Relaxed point defects in Ba8HfTi7O24 (I4mm)

Each is one defect in a periodic cell, named by the atoms that it adds and removes. Nearby atoms may have rearranged, and its site needn't be the most stable one. Unless it was free, the lattice is the bulk crystal's, which may come from another functional.

One interstitial H atom (Ba16HHf2O48Ti14, charge +1), loosely relaxed in r2SCAN:
81
Lattice="4.0022 -4.0022 8.2039 -4.0022 4.0022 8.2039 -8.0045 -8.0045 0" pbc="T T T"
Hf -4.001 -4.014 2.053
Ti 0.008 -0.007 2.092
O -0.006 0.007 3.966
Ba -6.034 -9.963 4.111
Ba -6.009 -6.035 4.105
O -3.998 -4.002 4.081
Ba -1.986 -1.975 4.106
O -6.028 -7.988 6.081
O -8.069 -5.979 6.077
O -3.996 -6.013 6.087
H -10.035 -4.946 6.096
O -5.995 -4.016 6.083
O -1.995 -4.002 6.084
O -4 -1.997 6.088
O -0.004 -1.996 6.09
O -1.996 -0.003 6.07
Ti -8.023 -7.982 6.201
Ti -3.999 -7.99 6.215
Ti -7.849 -3.976 6.228
Ti -3.956 -3.995 6.167
Ti -0.054 -3.991 6.224
Ti -3.983 0.016 6.221
O -4.003 -8.01 8.045
O -7.974 -4.005 8.056
O -3.996 -4.002 8.053
O -0.012 -4.002 8.051
O -3.995 0.008 8.053
O -0.013 0.014 8.075
Ba -5.991 -10.01 8.188
Ba -5.958 -5.988 8.197
Ba -2.036 -5.988 8.186
Ba -5.949 -2.016 8.2
Ba -2.036 -2.017 8.196
Ba -5.976 2.017 8.197
Ba -2.04 1.994 8.293
O -4 -10.019 10.184
O -5.944 -8.012 10.176
O -2.054 -8.014 10.155
O -7.998 -5.951 10.179
O -4 -6.001 10.193
O 0.001 -5.955 10.164
O -10.012 -4.01 10.18
O -5.988 -4.008 10.196
O -2.006 -4.009 10.184
O 2.004 -4.002 10.175
O -8.003 -2.064 10.172
O -0.004 -2.061 10.163
O -3.997 -2.008 10.206
O -5.941 -0.005 10.173
O -2.059 0.001 10.182
O -4.007 2 10.205
Ti -3.989 -8.007 10.345
Ti -7.986 -4.004 10.331
Ti -3.998 -4.013 10.319
Ti -0.012 -4.016 10.318
Hf 0.003 -0.004 10.273
Ti -4.005 -0.014 10.367
O -3.984 -8.01 12.184
O -8.001 -4.008 12.18
O -3.996 -4.011 12.182
O -0.002 -4.003 12.169
Ba 2.017 -2.078 12.184
O -4.006 -0.002 12.209
Ba -5.987 -5.994 12.317
Ba -1.998 -5.979 12.312
Ba -5.99 -2.032 12.319
Ba -2.016 -2.03 12.311
O -0.015 0 12.293
O -5.988 -7.988 14.277
O -8.018 -6.015 14.291
O -3.996 -6.018 14.284
O -5.995 -4.019 14.281
O -2.005 -3.989 14.282
O -4.01 -2.009 14.292
O 0.068 -1.982 14.288
O -2.022 -0.011 14.292
Ti -3.999 -3.99 14.403
Ti -0.163 0.034 14.368
O -3.998 -4.011 16.274
O -0.02 -0.002 16.264
Ba -6.032 -6.044 16.382

One interstitial H atom (Ba16HHf2O48Ti14, charge -1), loosely relaxed in r2SCAN:
81
Lattice="4.0022 -4.0022 8.2039 -4.0022 4.0022 8.2039 -8.0045 -8.0045 0" pbc="T T T"
Hf -4.009 -4.012 2.015
Ti -7.944 -8.017 2.094
O -8.044 -6.243 2.327
O -4.006 -3.965 4.037
Ba -6.024 -6.03 4.08
Ba -1.986 -2.024 4.106
O -0.017 -0.148 4.106
Ba -1.992 1.966 4.119
O -3.991 -5.922 5.943
O -6.044 -7.998 6.035
Ti -3.942 -8.024 6.11
O -8.009 -5.993 6.08
Ti -8.054 -4.078 6.141
Ti -4.057 -4.072 6.119
O -5.985 -3.984 6.071
O -1.953 -3.985 6.067
O -4.007 -1.955 6.066
O 0.017 -2.011 6.113
Ti 0.064 -0.085 6.095
O -2.041 -0.001 6.078
Ti -0.039 -4.057 6.209
Ti -3.952 -0.073 6.203
O -4.011 -7.697 7.858
O -8.012 -4.002 8.048
O -4.003 -4.017 8.032
Ba -6.004 -5.979 8.142
Ba -2.022 -5.973 8.145
O 0.014 -4.019 8.061
O -4.011 -0.016 8.052
O 0.001 -0.02 8.076
Ba -5.978 -2.056 8.155
Ba -2.019 -2.048 8.159
Ba 2.025 -2.035 8.157
Ba -5.971 1.997 8.166
Ba -2.01 1.996 8.157
H -3.979 -9.069 9.1
O -0.044 -5.966 10.149
O -5.944 -8.05 10.157
O -2.076 -8.043 10.152
O -8.011 -5.974 10.161
O -4.024 -5.982 10.189
O -10.049 -4.074 10.197
O 1.954 -4.079 10.194
O -6.049 -4.019 10.17
O -2.048 -4.018 10.169
O -8.041 -2.075 10.155
O -4.022 -2.056 10.161
O -0.007 -2.086 10.165
O -5.962 -0.043 10.15
O -2.057 -0.048 10.158
Hf 0.006 -0.021 10.203
O -4.021 1.908 10.191
Ti -4.007 -7.944 10.309
Ti -7.942 -4.017 10.287
Ti -3.933 -3.989 10.292
Ti 0.072 -4.024 10.315
Ti -4 0.016 10.312
O -8.01 -4.008 12.157
O -3.999 -3.991 12.181
O -0.014 -4.01 12.178
O -3.991 -0.026 12.175
O -7.991 -8.011 12.276
O -4.003 -8.005 12.283
Ba -5.976 -6.01 12.295
Ba -2.016 -6.001 12.297
Ba -5.968 -2.011 12.271
Ba -1.999 -2.023 12.299
Ba -1.986 1.978 12.295
O -5.997 -3.973 14.221
O -5.984 -7.991 14.296
O -7.992 -5.959 14.318
O -4.003 -5.945 14.282
O -2.033 -3.984 14.266
O -3.986 -1.972 14.276
O -0.001 -1.962 14.308
O -1.965 0.014 14.289
Ti -3.957 -4.055 14.366
Ti -0.042 -0.052 14.359
O -8.006 -7.996 16.324
Ba -6 -6.055 16.348
O -4.012 -3.998 16.265

One interstitial Na atom (Ba16Hf2NaO48Ti14, charge +1), loosely relaxed in r2SCAN:
81
Lattice="4.0022 -4.0022 8.2039 -4.0022 4.0022 8.2039 -8.0045 -8.0045 0" pbc="T T T"
Na -6.033 -6.029 2.042
Hf -3.967 -3.965 2.055
Ti -0.077 -0.079 2.128
O -7.987 -7.984 3.992
Ba -6.014 -9.976 4.12
Ba -9.978 -6.015 4.12
Ba -1.991 -6.004 4.118
O -4.008 -4.004 4.096
Ba -6.004 -1.99 4.117
Ba -1.985 -1.983 4.124
Ba -5.991 -5.991 4.536
O -6.041 -8.028 6.135
O -8.028 -6.038 6.139
O -3.991 -6.034 6.149
O -6.037 -3.989 6.147
O -2.014 -4.001 6.1
O -4.001 -2.01 6.104
O -0.017 -2.006 6.098
O -2.009 -0.015 6.094
Ti -7.994 -7.993 6.25
Ti -3.956 -7.955 6.231
Ti -7.953 -3.954 6.23
Ti -3.907 -3.907 6.198
Ti 0.057 -3.944 6.231
Ti -3.946 0.056 6.231
O -3.975 -8.017 8.064
O -8.021 -3.971 8.064
O -3.978 -3.975 8.097
O 0.009 -3.994 8.061
O -3.998 0.013 8.06
O -0.01 -0.008 8.108
Ba -5.946 -10.024 8.194
Ba -5.952 -5.95 8.235
Ba -2.009 -5.962 8.194
Ba -10.025 -5.945 8.194
Ba -5.963 -2.008 8.194
Ba -2.012 -2.011 8.217
O -4.073 -9.948 10.196
O -5.938 -7.944 10.181
O -2.04 -7.939 10.168
O -7.95 -5.934 10.186
O -3.982 -5.94 10.211
O 0.034 -5.926 10.178
O -9.955 -4.07 10.192
O -5.946 -3.978 10.207
O -1.96 -3.974 10.206
O 2.046 -3.998 10.198
O -7.943 -2.035 10.173
O -3.978 -1.955 10.209
O 0.038 -2.043 10.184
O -5.929 0.039 10.174
O -2.047 0.042 10.18
O -4.002 2.05 10.203
Hf -8.004 -8.003 10.266
Ti -4.021 -8.027 10.349
Ti -8.026 -4.019 10.349
Ti -4.029 -4.03 10.326
Ti -0.048 -3.991 10.353
Ti -3.993 -0.049 10.354
O -3.978 -8.013 12.2
O -8.017 -3.975 12.199
O -3.982 -3.977 12.206
O 0.01 -3.999 12.2
O -4.003 0.014 12.201
Ba -5.983 -5.98 12.283
Ba -1.999 -1.998 12.312
O -0.011 -0.006 12.285
O -6.028 -4.001 14.248
Ti -7.979 -7.982 14.344
O -6.024 -8.02 14.257
O -8.022 -6.019 14.261
O -4.002 -6.026 14.25
O -2.024 -4.004 14.282
O -4.005 -2.023 14.286
O -0.012 -2.031 14.292
O -2.037 -0.011 14.289
Ti -3.914 -3.911 14.373
Ba -5.991 -5.99 15.957
O -7.988 -7.986 16.249
O -4 -3.999 16.266
Ba -1.957 -1.954 16.391

N in place of one O atom (Ba16Hf2NO47Ti14, charge -1), loosely relaxed in r2SCAN:
80
Lattice="4.0022 -4.0022 8.2039 -4.0022 4.0022 8.2039 -8.0045 -8.0045 0" pbc="T T T"
O -0.01 -0.017 0.113
Ti -7.93 -7.934 1.968
O -8.015 -6.041 2.033
Hf -3.998 -4.001 2.035
Ba -6.016 -9.955 4.08
Ba -9.957 -6.016 4.083
Ba -5.996 -6.004 4.09
O -4.001 -4.012 4.071
Ba -1.968 -1.967 4.116
O -0.013 -0.015 4.134
O -6.03 -8.021 6.093
Ti -7.933 -7.94 6.087
O -4.008 -6.061 6.085
O -8.004 -6.033 6.094
O -9.978 -4.023 6.116
O -6.01 -4.024 6.081
O -2.009 -4.032 6.086
O -0.011 -2.061 6.099
O -4.017 -2.045 6.09
O -2.061 -0.019 6.095
O -4.022 1.952 6.126
Ti -3.935 -7.979 6.215
Ti -3.995 -3.955 6.155
Ti -8.008 -3.946 6.217
Ti 0.024 -3.941 6.217
Ti -3.941 0.06 6.214
Ba -5.951 -10.02 8.146
O -3.989 -8.006 8.071
Ba -10.013 -5.951 8.149
O -7.994 -3.995 8.069
O -4.004 -4.015 8.072
O -0.009 -4.02 8.073
O -4.02 -0.011 8.07
O -0.006 -0.01 8.065
Ba -5.961 -5.962 8.16
Ba -2.013 -5.955 8.173
Ba -5.957 -2.018 8.174
Ba -2.009 -2.006 8.158
O -5.943 -8.034 10.139
O -8.025 -5.95 10.142
O -0.027 -2.076 10.15
O -2.072 -0.03 10.144
Hf -8 -8.005 10.19
O -2.059 -8.028 10.161
O -4.015 -6.043 10.187
O -0.022 -5.957 10.174
O -10.037 -4.019 10.232
O -6.037 -4.023 10.183
O -2.061 -4.024 10.186
O 1.95 -4.022 10.232
O -8.017 -2.065 10.165
O -4.018 -2.065 10.188
O -5.952 -0.028 10.167
O -4.018 1.947 10.233
Ti -3.996 -7.935 10.323
Ti -7.931 -4 10.325
Ti 0.073 -3.997 10.33
Ti -3.941 -3.941 10.295
Ti -3.996 0.073 10.327
O -4 -7.995 12.187
O -7.988 -4.01 12.185
O -4.008 -4.013 12.189
O -0.027 -4.004 12.195
O -4.001 -0.026 12.19
Ba -5.97 -5.973 12.295
Ba -1.997 -5.984 12.314
Ba -5.979 -1.996 12.318
Ba -2.006 -2.001 12.298
N 0.001 -0.002 12.299
Ti -7.999 -7.968 14.098
O -8.014 -6.009 14.321
O -4.01 -6.037 14.289
O -6.022 -4.031 14.287
O -2.05 -4.03 14.283
O -4.016 -2.063 14.288
O -2.036 -0.029 14.324
Ti -3.941 -3.947 14.384
O -4.006 -4.014 16.279
Ba -6.03 -6.034 16.364
Ba -1.957 -1.95 16.375

N in place of one O atom (Ba16Hf2NO47Ti14, charge +1, atomic moments summing to 1.4 μB), relaxed in r2SCAN:
80
Lattice="4.0022 -4.0022 8.2039 -4.0022 4.0022 8.2039 -8.0045 -8.0045 0" pbc="T T T"
Ti -7.991 -8.009 2.107
Hf -3.996 -4.003 2.055
O 0.004 -0.002 3.973
Ba -6.022 -9.976 4.101
Ba -5.998 -6.029 4.107
O -3.99 -4.004 4.08
Ba -1.985 -1.984 4.103
Ba -1.985 1.948 4.071
O -6.018 -8.011 6.077
O -8.013 -5.999 6.077
O -3.991 -6.034 6.09
O -5.964 -4.01 6.081
O -1.993 -4.009 6.079
O -3.991 -2 6.088
O -0.009 -1.992 6.085
O -1.994 0.002 6.075
Ti -7.998 -8.004 6.201
Ti -3.986 -7.975 6.218
Ti -7.855 -3.989 6.204
Ti -3.955 -3.974 6.164
Ti -0.03 -3.989 6.221
Ti -3.988 0.01 6.216
O -8.016 -4.004 8.034
O -0.007 -4.001 8.049
O -3.997 0.002 8.048
O -8.002 -8.001 8.078
O -3.999 -8.011 8.054
O -3.989 -4.002 8.058
Ba -5.976 -10.016 8.193
Ba -2.032 -10.005 8.207
Ba -5.955 -5.986 8.192
Ba -2.028 -5.978 8.192
Ba -5.957 -2.011 8.195
Ba -2.026 -2.019 8.194
Ba -5.98 2.015 8.195
Ba -2.028 2.004 8.207
O -4 -10.011 10.197
O -5.939 -8.006 10.172
O -2.057 -8.007 10.177
O -4 -6.001 10.198
O -8.002 -5.949 10.169
O 0.002 -5.947 10.164
O -10.014 -4.005 10.177
O -5.999 -4.006 10.178
O -2.008 -4.004 10.184
O 2.012 -4.001 10.177
O -8.004 -2.058 10.165
O 0.004 -2.059 10.168
O -3.999 -2.009 10.193
O -5.942 -0.002 10.162
O -2.052 0.001 10.176
O -3.999 2.004 10.191
Hf -7.996 -8.005 10.258
Ti -8.002 -4 10.325
Ti -3.989 -3.998 10.309
Ti 0.003 -4.005 10.324
Ti -4.002 0.001 10.345
Ti -4 -8.004 10.351
O -4.006 -8.007 12.209
O -8.004 -4.005 12.172
O -4.002 -4.002 12.177
O 0.003 -4.004 12.172
O -4.008 0 12.187
O -7.987 -8.011 12.296
Ba -5.988 -5.95 12.276
Ba -1.998 -5.975 12.305
Ba -5.988 -2.015 12.308
Ba -2.022 -2.03 12.303
N -6.002 -8.015 14.276
O -8.001 -6.036 14.285
O -4.01 -6.031 14.277
O -6.001 -4.023 14.278
O -2.016 -4.013 14.28
O -4.014 -2.027 14.288
O 0.001 -2.005 14.285
O -2.056 -0.01 14.276
Ti -3.997 -3.982 14.403
Ti -0.142 0.012 14.356
O -7.997 -8.009 16.246
O -4.005 -4.009 16.276

N in place of one O atom (Ba16Hf2NO47Ti14, charge +3), loosely relaxed in r2SCAN:
80
Lattice="4.0022 -4.0022 8.2039 -4.0022 4.0022 8.2039 -8.0045 -8.0045 0" pbc="T T T"
Ba -1.977 -1.996 0.032
O -8.011 -6.056 2.008
Hf -4.002 -4.006 2.041
O -0.056 -2.056 2.078
Ti -7.961 -7.906 2.153
O -8.003 -7.961 4.034
O -4.023 -7.978 4.092
Ba -9.991 -5.989 4.111
Ba -5.993 -6.002 4.091
O -4.001 -4.018 4.069
Ba -1.998 -1.97 4.109
Ba 1.969 -1.989 4.137
Ti -7.736 -3.677 5.742
O -6.065 -7.991 6.114
O -2.06 -7.974 6.105
O -7.979 -5.924 6.074
O -4.019 -5.949 6.12
O -1.982 -3.976 6.106
O -5.94 -3.896 6.078
O -0.017 -1.977 6.116
O -3.99 -1.93 6.06
O -2.021 0.046 6.101
Ti -3.926 -8.064 6.227
Ti -3.955 -4.052 6.169
Ti -0.075 -4.018 6.233
Ti -3.924 -0.054 6.206
Ti 0.041 -0.106 6.231
O -9.535 -4.255 6.397
N -8.379 -4.942 7.026
O -8.031 -7.965 8.099
O -4.009 -8.003 8.129
O -4.008 -3.971 8.07
O 0.003 -3.989 8.067
O -4.051 -0.029 8.051
Ba -5.972 -10.02 8.212
Ba -5.974 -5.969 8.175
Ba -2.007 -5.958 8.192
Ba -5.919 -1.977 8.202
Ba -2.039 -2.012 8.221
Ba -2.238 1.9 8.344
O -4.019 -6.02 10.15
O -8.051 -2.115 10.09
O -5.946 -7.996 10.178
O -2.066 -8.023 10.155
Ti -3.993 -7.886 10.156
O -8.054 -5.917 10.183
O -0.008 -5.945 10.174
O -10.03 -4.02 10.193
O -6.119 -4.021 10.154
O -2.062 -3.991 10.185
O 1.987 -3.999 10.199
O -4.039 -2.041 10.219
O -0.003 -2.039 10.176
O -5.961 -0.047 10.195
Hf -7.999 -7.98 10.271
Ti 0.1 -3.97 10.315
Ti -3.94 -3.917 10.299
O -2.073 -0.037 10.253
Ti -4.033 0.046 10.417
Ti -7.993 -4.007 10.494
O -3.976 -7.93 12.132
Ba -1.894 -5.868 12.199
O -4.035 -4.003 12.182
O 0.015 -3.958 12.175
O -7.922 -7.963 12.344
Ba -5.997 -5.941 12.259
Ba -5.982 -1.996 12.317
Ba -1.998 -2.011 12.292
O -4.023 -0.007 12.261
O -7.949 -5.973 14.316
O -4.007 -5.92 14.308
O -2.063 -3.963 14.264
O -4.017 -1.972 14.298
O -0.012 -1.94 14.301
O -2.02 0.02 14.3
Ti -3.914 -3.906 14.401
Ti -0.201 -0.07 14.386
O -8.014 -7.993 16.269
O -4 -3.983 16.272
Ba -6.037 -6.039 16.383

N in place of one O atom (Ba16Hf2NO47Ti14, atomic moments summing to 0.7 μB), loosely relaxed in r2SCAN:
80
Lattice="4.0022 -4.0022 8.2039 -4.0022 4.0022 8.2039 -8.0045 -8.0045 0" pbc="T T T"
Hf -3.998 -4.002 2.038
Ti -7.939 -7.941 2.082
O -0.014 -0.004 3.988
Ba -6.004 -9.975 4.101
Ba -9.972 -5.998 4.074
Ba -5.994 -6.007 4.106
O -4.002 -4.008 4.071
Ba -1.978 -1.977 4.102
O -6.055 -8.032 6.073
O -4.007 -6.066 6.085
O -8.033 -6.034 6.085
O -5.987 -4.034 6.08
O -2.024 -4.025 6.075
O -4.011 -2.023 6.086
O -0.029 -2.023 6.081
O -2.036 -0.016 6.071
Ti -7.948 -7.948 6.178
Ti -3.924 -7.946 6.202
Ti -7.938 -3.952 6.241
Ti -3.964 -3.935 6.157
Ti 0.021 -3.928 6.215
Ti -3.927 0.053 6.207
O -4.001 -8.025 8.049
O -4.006 0.001 8.047
O -7.957 -4.01 8.098
O -4.002 -4.007 8.071
O -0.019 -4.003 8.06
O -0.011 0 8.066
Ba -5.964 -10.011 8.178
Ba -10.019 -5.957 8.203
Ba -5.95 -5.976 8.179
Ba -2.013 -5.957 8.175
Ba -5.954 -2.007 8.181
Ba -2.017 -2.012 8.179
O -2.057 -8.03 10.146
O -2.074 -0.022 10.149
O -4.019 -10.055 10.186
O -5.954 -8.028 10.164
O -8.026 -5.956 10.171
O -4.013 -6.035 10.182
O -0.023 -5.953 10.169
O -10.061 -4.02 10.185
O -6.031 -4.024 10.198
O -2.051 -4.019 10.19
O 1.953 -4.017 10.195
O -8.022 -2.069 10.178
O -4.017 -2.054 10.191
O -0.025 -2.066 10.162
O -5.953 -0.026 10.156
Hf -0.002 0 10.245
O -4.022 1.961 10.197
Ti -3.989 -7.937 10.322
Ti -7.915 -4.002 10.318
Ti 0.069 -3.998 10.327
Ti -3.93 -3.942 10.306
Ti -4.003 0.069 10.33
O -3.965 -8.011 12.158
O -8.006 -4.02 12.188
O -4.011 -4.02 12.193
O -0.01 -4 12.189
O -4.012 -0.007 12.182
Ba -5.976 -5.992 12.285
Ba -1.998 -5.98 12.312
Ba -5.979 -1.996 12.308
Ba -2.006 -2 12.309
O -0.056 -0.013 12.262
N -6.005 -8.033 14.286
O -7.991 -6.076 14.291
O -4.036 -6.069 14.29
O -6.031 -4.042 14.275
O -2.052 -4.025 14.278
O -4.031 -2.063 14.286
O 0.006 -2.022 14.29
O -2.082 -0.029 14.284
Ti -8.006 -7.968 14.367
Ti -3.947 -3.937 14.385
O -4.009 -4.017 16.276
O -0.057 -0.018 16.312
Ba -6.018 -6.025 16.397
Ba -1.973 -1.966 16.385

N in place of one O atom (Ba16Hf2NO47Ti14, charge +2, atomic moments summing to 0.7 μB), loosely relaxed in r2SCAN:
80
Lattice="4.0022 -4.0022 8.2039 -4.0022 4.0022 8.2039 -8.0045 -8.0045 0" pbc="T T T"
O -8.001 -6.07 2
Ti -7.92 -7.941 2.106
Hf -3.983 -4.005 2.056
O 0.025 -0.024 3.987
Ba -9.964 -6.024 4.082
Ba -5.981 -6.023 4.087
O -4.005 -4.043 4.09
Ba -1.967 -1.968 4.113
Ba 1.977 -1.996 4.143
Ti -7.799 -3.883 5.824
O -7.924 -6.066 6.035
O -7.91 -2.04 6.021
O -5.93 -8.047 6.102
O -3.975 -6.078 6.117
O -1.982 -4.026 6.101
O -3.98 -2.052 6.074
O 0.023 -2.055 6.1
O -1.935 -0.015 6.088
O -3.967 1.957 6.099
Ti -8.051 -7.918 6.193
Ti -4.047 -7.933 6.234
N -9.84 -4.052 6.221
O -5.979 -4.038 6.151
Ti -3.923 -3.92 6.171
Ti 0.001 -3.922 6.233
Ti -4.051 0.068 6.203
O -9.04 -4.048 7.325
O -7.983 -7.994 8.093
O -4.012 -7.984 8.15
O -3.994 -4.002 8.078
O 0.011 -4.003 8.08
O -4.017 -0.048 8.051
Ba -5.985 -10.003 8.2
Ba -2.084 -9.895 8.236
Ba -5.983 -5.968 8.167
Ba -1.994 -5.937 8.182
Ba -5.943 -1.98 8.179
Ba -2.012 -1.998 8.198
Ba -5.977 2.017 8.207
Ba -2.13 1.866 8.284
O -8.03 -5.921 10.131
O -6.111 -4.019 10.13
O -8.042 -2.115 10.119
O -5.933 -8.011 10.2
O -2.053 -8 10.178
Ti -3.994 -7.884 10.189
O -4.02 -6.031 10.184
O 0.005 -5.96 10.178
O -10.009 -4.037 10.215
O -2.051 -4.005 10.189
O 1.986 -4.015 10.192
O 0.007 -2.052 10.183
O -4.023 -2.045 10.202
O -5.948 -0.052 10.202
O -2.05 -0.045 10.231
O -4.021 1.93 10.225
Hf -7.984 -7.999 10.278
Ti 0.106 -3.987 10.316
Ti -3.926 -3.916 10.295
Ti -4.012 0.039 10.39
Ti -7.975 -4.009 10.495
O -3.937 -7.996 12.166
Ba -1.93 -5.906 12.239
O -4.018 -4.005 12.17
O 0.034 -3.994 12.183
O -3.999 -0.023 12.236
O -7.928 -7.991 12.324
Ba -5.961 -5.96 12.294
O -7.971 -4.021 12.294
Ba -5.959 -1.992 12.338
Ba -1.989 -2.007 12.32
O -7.958 -6.066 14.335
O -5.942 -4.042 14.315
O -1.954 -4.015 14.264
O -3.984 -2.06 14.302
O -1.997 -0.029 14.314
Ti -4.033 -3.928 14.399
Ti -0.094 0.052 14.416
O -3.971 -4.025 16.286
O 0.01 -0.025 16.298

One O vacancy (Ba16Hf2O47Ti14), relaxed in HSE06:
79
Lattice="3.9839 -3.9839 8.23 0 0 16.4601 -7.9677 -7.9677 0" pbc="T T T"
Hf -3.991 -3.991 2.041
O -7.896 -8.006 3.865
O -3.987 -4.005 4.061
Ba -1.958 -5.947 4.202
Ba 1.991 -1.994 4.208
O -5.984 -7.963 6.077
O -3.984 -5.988 6.085
O -1.979 -3.979 6.094
O 0.001 -1.981 6.094
Ti -7.961 -7.969 6.219
Ti -3.987 -7.956 6.235
Ti -3.981 -3.988 6.196
Ti -0.006 -3.971 6.279
Ba -5.959 -9.952 8.147
O -3.989 -7.964 8.052
Ba -5.918 -5.97 8.127
O -3.979 -3.994 8.076
O -0.009 -3.979 8.086
Ba -2.022 -5.95 8.159
O -3.873 -10.114 10.161
O -5.917 -7.991 10.163
O -2.065 -7.979 10.163
O -3.984 -6.014 10.205
O -0.001 -5.916 10.183
O -2.001 -4.008 10.201
O 1.949 -3.983 10.212
O -0.019 -2.06 10.187
Ti 3.719 -3.952 10.275
Ti -3.975 -7.851 10.355
Ti -0.095 -3.979 10.376
O -3.994 -7.976 12.167
O -3.964 -3.989 12.179
O -0.029 -3.981 12.174
Ba -5.969 -9.933 12.408
Ba -2.025 -9.94 12.402
Ba -5.942 -5.98 12.441
Ba -2.005 -5.986 12.423
Ba 1.983 -5.973 12.427
O -3.986 -9.963 14.319
O -5.966 -7.967 14.344
O -3.982 -5.978 14.33
O -0.005 -5.969 14.313
O -2.002 -3.98 14.312
O 2.007 -3.977 14.284
O -0.002 -1.991 14.316
Ti -7.962 -7.965 14.429
O -2.019 -7.973 14.354
Ti -3.987 -7.968 14.522
Ti -3.977 -3.979 14.451
Ti -0.009 -3.983 14.458
O -3.982 -11.946 16.311
O -3.983 -3.988 16.311
O 0 -3.987 16.277
Ba 1.956 -2.025 16.318
O -7.915 -8 16.388
O -4.027 -7.976 16.371
Ba -1.93 -5.974 16.364
Ba 1.956 -5.988 16.385
Ba -1.987 -1.986 16.363
O -4.152 -9.837 18.382
O -1.946 -8.003 18.441
O -4.117 -6.115 18.377
O 0.003 -6.052 18.436
O -1.918 -4.019 18.393
O 1.912 -4.035 18.393
O 0.085 -1.977 18.394
Ti -3.714 -7.972 18.54
Hf 3.974 -3.974 18.502
Ti 0.086 -7.877 18.593
Ti 0.013 -3.882 18.586
O -4.032 -7.974 20.336
O 0.004 -3.958 20.389
O -3.976 -11.932 20.535
Ba 1.981 -5.939 20.652
O -1.986 -7.966 22.523
O 0.003 -5.974 22.547
O -3.981 -9.957 22.566
O 1.998 -3.974 22.59
Ba -2.041 -9.927 24.575

One O vacancy (Ba16Hf2O47Ti14, charge +2), loosely relaxed in r2SCAN:
79
Lattice="4.0022 -4.0022 8.2039 -4.0022 4.0022 8.2039 -8.0045 -8.0045 0" pbc="T T T"
Hf -3.999 -4.013 2.05
Ti 0 -0.009 2.1
O -7.978 -7.977 3.964
Ba -6.018 -6.021 4.1
O -4.024 -4.035 4.083
Ba -1.985 -1.983 4.109
Ba 1.964 -2 4.134
Ba -2.009 1.966 4.078
Ti -8.006 -4.002 5.838
O -5.998 -7.993 6.106
O -4.002 -6.021 6.116
O -1.993 -3.997 6.087
O -4.002 -1.996 6.079
O 0.003 -1.975 6.087
O -1.983 0.011 6.073
Ti -3.998 -8.008 6.21
O -7.999 -5.948 6.155
O -9.917 -3.997 6.173
O -6.067 -3.995 6.173
Ti -3.995 -3.999 6.177
Ti -0.011 -4.008 6.226
O -7.996 -2.04 6.153
Ti -3.997 -0.004 6.206
Ti -0.003 -0.013 6.212
O -4.001 0.002 8.042
O -8.005 -7.999 8.075
O -4.001 -8.003 8.149
O -4.001 -3.996 8.065
O 0.002 -3.999 8.054
Ba -5.959 -5.971 8.153
Ba -2.015 -5.954 8.178
Ba 2.014 -2.05 8.18
Ba -5.94 -2.008 8.173
Ba -2.03 -2.03 8.196
Ba -2.065 2.011 8.167
Ti -4.002 -8.004 10.124
O -8.009 -5.9 10.096
O -9.958 -3.998 10.15
O -6.067 -4.006 10.147
O -8.008 -2.103 10.095
O -3.997 -9.992 10.186
O -5.944 -7.995 10.188
O -2.061 -8.01 10.188
O -4.01 -6.015 10.188
O -0.002 -5.955 10.177
O -2.025 -4.007 10.193
O 2.012 -3.998 10.193
O -4.011 -2.016 10.204
O -0.004 -2.049 10.177
O -5.945 -0.007 10.179
O -2.06 0.008 10.178
O -3.996 2.017 10.202
Hf -8.008 -7.995 10.253
Ti -3.983 -3.995 10.306
Ti 0.013 -4.003 10.332
Ti -4.001 0 10.357
Ti -7.999 -4.001 10.496
O -4.001 -8.004 12.24
O -4.027 -4.023 12.171
O 0 -4.001 12.18
O -4 0.003 12.202
O -7.978 -7.963 12.287
Ba -5.981 -5.982 12.307
Ba -1.992 -5.968 12.283
O -8.004 -4 12.295
Ba -5.965 -2.002 12.338
Ba -2.01 -2.017 12.31
O -7.999 -5.969 14.321
O -6.006 -4.004 14.311
O -2.017 -4.003 14.278
O -3.998 -2.01 14.291
O 0.007 -1.994 14.28
O -1.99 0.005 14.292
Ti -3.989 -4 14.416
Ti -0.031 -0.013 14.379
O -8.002 -8.003 16.269
O -3.999 -4 16.279
Ba -6.041 -6.035 16.355
Ba -1.968 -1.972 16.399
